Relaxed structures: Fm-3m Ag(110) on P42/mnm SnO2(100)

4 cells of Ag(110) on 3 of SnO2(100), with [1-10] along [01-1]; the film is strained by +0.8% and −3.9% in the plane and +2.1% along its normal. The learned potential PET-MAD placed the film on the substrate, for up to three pairs of terminations. DFT then relaxed up to 6 Å on each side of the interface, with the rest of the substrate held and the rest of the film rigid, and the same atoms of each slab alone.

The interface (Ag32O48Sn24), relaxed in r2SCAN+rVV10:
104
Lattice="3.2048 4.7519 0 -6.4097 4.7519 0 0 0 44.8" pbc="T T F"
O -0.001 1.725 7.013
O -3.206 6.477 7.013
O -0.001 6.477 7.013
Sn -1.603 2.321 8.048
Sn -4.808 7.073 8.048
Sn -1.603 7.073 8.048
O -3.205 3.425 8.907
O 0 3.425 8.907
O -3.205 8.177 8.907
O -4.809 5.725 9.565
O -1.604 5.725 9.565
O 1.601 5.725 9.565
Sn -0.001 0.005 10.449
Sn -3.206 4.757 10.449
Sn -0.001 4.757 10.449
O -4.809 3.822 11.357
O -1.604 3.822 11.357
O 1.601 3.822 11.357
O 0 1.451 11.909
O -3.205 6.203 11.909
O 0 6.203 11.909
Sn -1.602 2.376 12.821
Sn 1.602 2.376 12.821
Sn -1.602 7.128 12.821
O -3.205 3.299 13.745
O 0 3.3 13.745
O -3.205 8.052 13.745
O -4.807 5.676 14.274
O -1.602 5.676 14.274
O 1.602 5.676 14.274
Sn 0 0 15.197
Sn -3.205 4.752 15.197
Sn 0 4.752 15.197
O -4.807 3.828 16.121
O -1.602 3.828 16.121
O 1.602 3.828 16.121
O 0 1.452 16.65
O -3.205 6.204 16.65
O 0 6.204 16.65
Sn -1.602 2.376 17.573
Sn 1.602 2.376 17.573
Sn -1.602 7.128 17.573
O -3.205 3.299 18.497
O 0 3.3 18.497
O -3.205 8.052 18.497
O -4.807 5.676 19.026
O -1.602 5.676 19.026
O 1.602 5.676 19.026
Sn 0 0 19.949
Sn -3.205 4.752 19.949
Sn 0 4.752 19.949
O 1.599 3.804 20.85
O -4.806 3.836 20.885
O -1.605 3.827 20.856
O -0.028 1.423 21.421
O -3.183 6.176 21.432
O -0.011 6.196 21.436
Sn -1.624 2.415 22.315
Sn -4.812 7.08 22.289
Sn -1.596 7.152 22.358
O 0.018 3.34 23.159
O -3.246 8.075 23.196
O -3.204 3.382 23.274
O 1.592 5.803 23.832
O -4.845 5.789 23.903
O -1.589 5.802 23.913
Sn 0.001 4.708 24.613
Sn 3.17 4.714 24.639
Sn -3.199 4.724 24.869
O -4.961 3.872 25.697
O -1.47 3.866 25.696
O 1.576 4.138 25.774
Ag -2.403 7.473 27.536
Ag -0.826 2.796 27.573
Ag -4.009 5.219 27.594
Ag 0.804 5.198 27.684
Ag 0.007 0.421 29.011
Ag -3.233 2.795 29.008
Ag 1.594 2.784 28.996
Ag -1.625 5.179 29.011
Ag -0.817 2.794 30.456
Ag -4.02 5.15 30.496
Ag 0.781 5.152 30.499
Ag -2.435 7.549 30.466
Ag -0.023 0.412 31.957
Ag -3.226 2.777 31.951
Ag 1.58 2.778 31.956
Ag -1.625 5.159 31.955
Ag -0.823 2.78 33.427
Ag -4.028 5.155 33.427
Ag 0.779 5.155 33.427
Ag -2.425 7.531 33.427
Ag -0.023 0.408 34.889
Ag -3.228 2.784 34.889
Ag 1.58 2.784 34.889
Ag -1.625 5.16 34.889
Ag -0.826 2.78 36.401
Ag -4.03 5.156 36.401
Ag 0.777 5.156 36.401
Ag -2.428 7.532 36.401
Ag -0.026 0.406 37.779
Ag -3.231 2.782 37.779
Ag 1.576 2.781 37.779
Ag -1.629 5.157 37.779

The strained slab of Fm-3m Ag(110) alone (Ag32), relaxed in r2SCAN+rVV10:
32
Lattice="3.2048 4.7519 0 -6.4097 4.7519 0 0 0 24" pbc="T T F"
Ag -0.856 2.777 6.908
Ag -4.06 5.153 6.907
Ag 0.746 5.152 6.907
Ag -2.456 7.528 6.907
Ag -0.053 0.398 8.287
Ag -3.258 2.775 8.289
Ag 1.55 2.775 8.287
Ag -1.656 5.151 8.288
Ag -0.854 2.773 9.804
Ag -4.06 5.148 9.805
Ag 0.749 5.149 9.803
Ag -2.457 7.524 9.805
Ag -0.053 0.396 11.263
Ag -3.257 2.771 11.264
Ag 1.549 2.771 11.263
Ag -1.656 5.147 11.262
Ag -0.855 2.771 12.741
Ag -4.059 5.147 12.741
Ag 0.748 5.147 12.741
Ag -2.457 7.523 12.741
Ag -0.054 0.399 14.203
Ag -3.259 2.775 14.203
Ag 1.548 2.775 14.203
Ag -1.657 5.151 14.203
Ag -0.857 2.772 15.715
Ag -4.062 5.148 15.715
Ag 0.745 5.148 15.715
Ag -2.459 7.524 15.715
Ag -0.058 0.397 17.093
Ag -3.262 2.773 17.093
Ag 1.545 2.773 17.093
Ag -1.66 5.149 17.093
